Relaxed point defects in Na3BO3 (P21/c)

Each is one defect in a periodic cell, named by the atoms that it adds and removes. Nearby atoms may have rearranged, and its site needn't be the most stable one. Unless it was free, the lattice is the bulk crystal's, which may come from another functional.

One interstitial H atom (B16HNa48O48, charge +1), loosely relaxed in r2SCAN+rVV10:
113
Lattice="-4.9179 0 -8.801 7.1844 -9.7897 -0.1135 -7.1844 -9.7897 0.1135" pbc="T T T"
O -2.595 -13.175 -8.702
O -9.771 -8.344 -8.687
O -2.59 -3.347 -8.708
Na -0.214 -9.107 -8.603
O -2.527 -8.389 -8.618
Na -7.154 -8.959 -8.472
H -4.805 -19.225 -8.437
Na -7.034 -13.85 -8.404
Na -7.031 -4.064 -8.326
B -3.486 -17.711 -7.887
O -4.727 -18.475 -7.764
B -3.587 -12.743 -7.814
B -3.523 -7.833 -7.811
B -3.538 -2.91 -7.786
O -4.745 -13.484 -7.669
O -4.77 -8.417 -7.736
Na -5.314 -15.704 -7.611
Na -5.287 -5.944 -7.607
O -4.739 -3.59 -7.623
Na -5.378 -10.705 -7.523
Na 1.744 -11.073 -7.418
Na -1.148 -11.979 -7.07
O -3.223 -6.689 -7.062
O -3.33 -16.676 -7.024
Na -8.195 -11.978 -7.014
O -3.35 -11.608 -7.035
Na -1.005 -7.166 -7.021
O -3.243 -1.8 -6.99
Na -8.205 -7.127 -6.908
Na -2.874 -14.496 -6.178
O -0.654 -13.964 -6.158
Na -2.666 -9.596 -6.152
O -0.408 -9.256 -6.236
O -7.611 -9.183 -6.178
Na -2.77 -4.637 -6.152
O -0.544 -4.25 -6.219
Na -9.837 -9.609 -5.956
Na 1.57 -8.313 -5.709
Na -5.606 -8.189 -5.653
Na -5.652 -13.299 -5.577
O -6.312 -5.967 -5.56
O 0.993 -6.032 -5.642
B -0.344 -15.137 -5.474
O -6.247 -11.058 -5.464
B -0.23 -5.399 -5.486
Na -5.68 -3.581 -5.491
O 0.999 -11.041 -5.393
B -0.181 -10.332 -5.365
B -7.364 -10.27 -5.329
Na 3.227 -11.425 -4.77
Na -4.03 -11.412 -4.748
Na -3.492 -6.638 -4.654
Na -3.699 -16.411 -4.612
O -1.306 -15.713 -4.636
O -1.197 -5.95 -4.643
O -1.209 -10.706 -4.507
O -8.343 -10.597 -4.395
O 3.409 -8.909 -4.379
O -3.725 -8.884 -4.304
O -3.687 -13.663 -4.19
Na -1.398 -12.937 -4.151
Na -1.163 -3.078 -4.222
O -3.538 -3.828 -4.135
Na -0.951 -8.189 -4.005
Na -8.16 -8.145 -3.965
B -4.745 -9.271 -3.438
B 2.439 -9.291 -3.446
O -5.89 -8.504 -3.36
Na 0.815 -15.967 -3.294
B -4.664 -14.175 -3.332
O 1.438 -13.588 -3.265
O 1.298 -8.53 -3.296
B -4.516 -4.393 -3.31
O -5.882 -13.544 -3.202
Na 0.747 -6.252 -3.22
Na 0.689 -11.381 -3.119
Na -6.588 -11.285 -2.941
Na 4.933 -10.009 -2.802
Na -1.98 -4.988 -2.681
O -4.356 -15.304 -2.561
Na -2.127 -14.907 -2.619
O -4.528 -10.374 -2.606
O 2.716 -10.386 -2.622
Na -2.282 -10.009 -2.649
O -4.205 -5.567 -2.623
O -1.368 -2.705 -1.885
O -1.603 -12.845 -1.77
Na 3.465 -12.409 -1.766
Na -3.893 -7.612 -1.798
Na 3.218 -7.591 -1.809
O -1.742 -17.804 -1.731
Na -3.846 -12.451 -1.745
O -1.701 -7.97 -1.739
Na -6.735 -8.573 -1.38
O -0.192 -16.04 -1.184
Na 0.431 -13.724 -1.245
Na 0.368 -8.756 -1.244
O -0.333 -6.048 -1.215
Na 0.463 -3.924 -1.222
O -0.154 -11.047 -1.057
B -1.419 -16.664 -0.996
B -1.356 -11.707 -0.991
B -1.468 -6.805 -1.003
B -1.246 -1.748 -0.886
O -0.127 -0.909 -0.803
Na 2.466 -15.435 -0.397
Na 2.04 -10.62 -0.378
Na -4.889 -10.612 -0.27
Na 2.51 -5.604 -0.28
O -2.385 -11.226 -0.175
O -2.348 -16.141 -0.094
O 4.895 -11.372 -0.101
O -2.414 -6.371 -0.067

One interstitial H atom (B16HNa48O48, charge -1), relaxed in r2SCAN+rVV10:
113
Lattice="-4.9179 0 -8.801 7.1844 -9.7897 -0.1135 -7.1844 -9.7897 0.1135" pbc="T T T"
O -2.334 -13.029 -8.797
O -2.538 -3.506 -8.685
Na -7.49 -14.089 -8.586
O -2.647 -8.355 -8.648
O -9.815 -8.268 -8.605
Na 0.096 -8.971 -8.499
Na -7.249 -4.075 -8.521
H -6.102 -12.526 -8.386
Na -7.117 -8.919 -8.42
B -3.602 -17.681 -7.793
B -3.252 -12.834 -7.764
B -3.627 -7.811 -7.811
B -3.482 -2.947 -7.821
O -4.806 -18.359 -7.723
Na 1.946 -10.852 -7.681
O -4.843 -8.442 -7.679
O -4.72 -3.544 -7.666
Na -5.236 -10.741 -7.567
Na -5.346 -15.714 -7.507
O -4.135 -13.834 -7.494
Na -5.367 -5.802 -7.549
Na -8.028 -12.006 -7.163
Na -0.912 -11.942 -7.121
Na -1.118 -7.13 -7.065
O -3.317 -6.66 -7.083
O -3.138 -1.824 -7.064
O -3.189 -11.643 -7.022
Na -8.265 -7.09 -6.989
O -3.307 -16.67 -6.888
Na -2.777 -9.559 -6.261
O -0.447 -4.317 -6.273
O -0.491 -14.055 -6.237
O -0.57 -9.155 -6.186
Na -2.699 -4.627 -6.168
Na -9.907 -9.539 -6.094
O -7.714 -9.101 -6.084
Na -2.686 -14.627 -5.978
Na -5.524 -13.237 -5.75
Na 1.522 -8.429 -5.71
O -6.309 -11.007 -5.576
O 0.943 -10.937 -5.599
Na -5.678 -8.278 -5.591
Na -5.626 -3.411 -5.578
O 0.965 -6.14 -5.543
B -0.213 -5.431 -5.466
B -0.169 -15.155 -5.435
B -7.454 -10.27 -5.362
B -0.261 -10.28 -5.413
O -6.132 -5.991 -5.432
Na -4.023 -16.422 -4.665
Na -3.531 -11.504 -4.665
Na -3.894 -6.46 -4.74
Na -3.657 -1.635 -4.709
O -1.14 -15.641 -4.555
O -1.242 -5.868 -4.62
O -1.207 -10.762 -4.515
O -8.395 -10.709 -4.425
O 3.488 -8.874 -4.38
O -3.697 -8.719 -4.353
O -3.712 -13.753 -4.18
O -3.746 -3.888 -4.21
Na -0.912 -3.206 -4.15
Na -1.168 -17.91 -4.123
Na -1.371 -8.168 -4.115
Na -1.019 -13.036 -3.978
B 2.531 -9.31 -3.466
B -4.633 -9.235 -3.455
B -4.724 -14.213 -3.345
O -5.917 -13.529 -3.251
O 1.254 -13.506 -3.294
O 1.361 -8.608 -3.286
B -4.726 -4.369 -3.324
Na 0.71 -16.099 -3.158
Na -6.392 -11.183 -3.187
O -5.831 -8.562 -3.245
Na 0.632 -6.401 -3.206
Na 0.72 -11.203 -3.14
O -4.346 -10.4 -2.764
Na -2.219 -14.913 -2.653
O 2.819 -10.439 -2.698
Na 5.037 -10.014 -2.71
Na -2.173 -5.073 -2.698
O -4.471 -15.356 -2.567
O -4.408 -5.482 -2.546
Na -2.087 -10.148 -2.426
Na 3.394 -12.444 -1.94
O -1.629 -17.748 -1.818
Na -3.919 -12.397 -1.769
O -1.644 -7.876 -1.811
Na 3.292 -7.609 -1.763
O -1.59 -3.036 -1.809
O -1.773 -12.881 -1.734
Na -3.886 -7.509 -1.679
Na 0.439 -3.834 -1.264
Na -6.754 -8.793 -1.178
Na 0.352 -8.822 -1.247
O 0.002 -1.331 -1.169
O -0.208 -15.929 -1.079
Na 0.323 -13.534 -1.135
O -0.222 -11.085 -1.055
O -0.181 -6.088 -1.104
B -1.371 -16.658 -0.98
B -1.369 -6.783 -0.989
B -1.241 -1.922 -1.033
B -1.458 -11.84 -0.717
Na 2.184 -10.651 -0.408
Na 2.051 -5.73 -0.421
Na 2.061 -15.356 -0.264
O 4.993 -11.18 -0.282
O -2.591 -10.988 -0.341
Na -4.839 -10.515 -0.303
O -2.365 -16.308 -0.064
O -2.34 -6.361 -0.08

One interstitial H atom (B16HNa48O48, atomic moments summing to 0.6 μB), loosely relaxed in r2SCAN+rVV10:
113
Lattice="-4.9179 0 -8.801 7.1844 -9.7897 -0.1135 -7.1844 -9.7897 0.1135" pbc="T T T"
O -2.382 -13.104 -8.758
O -2.646 -8.314 -8.672
O -2.558 -3.463 -8.721
Na -7.579 -14.09 -8.571
O -9.774 -8.297 -8.599
Na 0.165 -8.942 -8.48
Na -7.219 -4.074 -8.507
Na -7.192 -8.908 -8.429
H -5.842 -12.873 -7.934
B -3.565 -17.653 -7.812
B -3.301 -12.735 -7.798
B -3.629 -7.814 -7.815
B -3.508 -2.954 -7.832
O -4.753 -18.35 -7.691
Na 1.927 -10.839 -7.677
O -4.841 -8.459 -7.694
O -4.733 -3.577 -7.689
Na -5.264 -10.711 -7.602
Na -5.354 -15.677 -7.524
O -4.316 -13.643 -7.502
Na -5.382 -5.832 -7.536
Na -8.103 -12.012 -7.065
Na -0.9 -11.967 -7.076
O -3.165 -11.55 -7.094
Na -1.117 -7.124 -7.08
O -3.327 -6.681 -7.052
O -3.176 -1.838 -7.06
O -3.284 -16.562 -6.994
Na -8.251 -7.083 -6.965
O -0.486 -4.322 -6.278
O -0.483 -14.054 -6.233
Na -2.759 -9.514 -6.218
O -0.552 -9.144 -6.181
Na -2.703 -14.541 -6.057
Na -9.939 -9.557 -6.09
O -7.732 -9.134 -6.108
Na -2.729 -4.64 -6.146
Na 1.537 -8.391 -5.708
Na -5.602 -13.241 -5.623
O -6.255 -10.967 -5.551
O 0.953 -10.94 -5.603
Na -5.675 -8.331 -5.595
Na -5.623 -3.421 -5.589
O 0.979 -6.104 -5.542
B -0.216 -5.424 -5.459
B -0.194 -15.169 -5.439
B -7.442 -10.281 -5.365
B -0.248 -10.277 -5.421
O -6.178 -6.044 -5.434
Na -3.945 -16.354 -4.707
Na -3.649 -11.461 -4.729
Na -3.89 -6.507 -4.73
Na -3.691 -1.657 -4.712
O -1.18 -15.635 -4.565
O -1.221 -5.852 -4.586
O -8.397 -10.761 -4.465
O -1.204 -10.772 -4.535
O 3.486 -8.804 -4.353
O -3.68 -8.763 -4.259
O -3.704 -13.714 -4.178
O -3.746 -3.909 -4.216
Na -1.176 -17.906 -4.133
Na -1.203 -8.123 -4.106
Na -0.993 -3.245 -4.11
Na -1.019 -13.052 -4.023
B 2.519 -9.284 -3.47
B -4.665 -9.269 -3.406
B -4.71 -14.191 -3.339
O 1.263 -13.496 -3.316
O -5.869 -8.611 -3.255
O 1.31 -8.636 -3.323
B -4.73 -4.389 -3.341
Na 0.7 -16.144 -3.178
O -5.911 -13.517 -3.249
Na -6.435 -11.184 -3.152
Na 0.754 -11.196 -3.192
Na 0.687 -6.374 -3.195
Na -2.198 -14.942 -2.654
O -4.383 -10.421 -2.676
O 2.821 -10.415 -2.707
Na 5.031 -9.997 -2.74
Na -2.196 -5.096 -2.663
O -4.44 -15.32 -2.554
Na -2.183 -9.988 -2.573
O -4.429 -5.511 -2.569
Na 3.337 -12.461 -1.942
O -1.602 -17.737 -1.817
Na -3.915 -12.433 -1.797
O -1.634 -7.921 -1.784
Na 3.333 -7.574 -1.765
O -1.642 -3.03 -1.789
O -1.736 -12.932 -1.682
Na -3.879 -7.534 -1.717
Na 0.404 -3.818 -1.277
Na 0.382 -13.601 -1.194
Na -6.748 -8.806 -1.167
Na 0.39 -8.85 -1.245
O -0.169 -15.925 -1.087
O -0.179 -11.17 -1.105
O -0.195 -6.094 -1.117
O -0.078 -1.3 -1.15
B -1.337 -16.646 -0.984
B -1.431 -11.757 -0.983
B -1.372 -6.8 -0.99
B -1.312 -1.909 -1.018
Na 2.46 -10.574 -0.373
Na 1.999 -5.717 -0.419
Na 2.158 -15.429 -0.319
O 4.917 -11.169 -0.264
O -2.446 -11.088 -0.296
Na -4.873 -10.567 -0.291
O -2.325 -16.286 -0.067
O -2.361 -6.364 -0.106
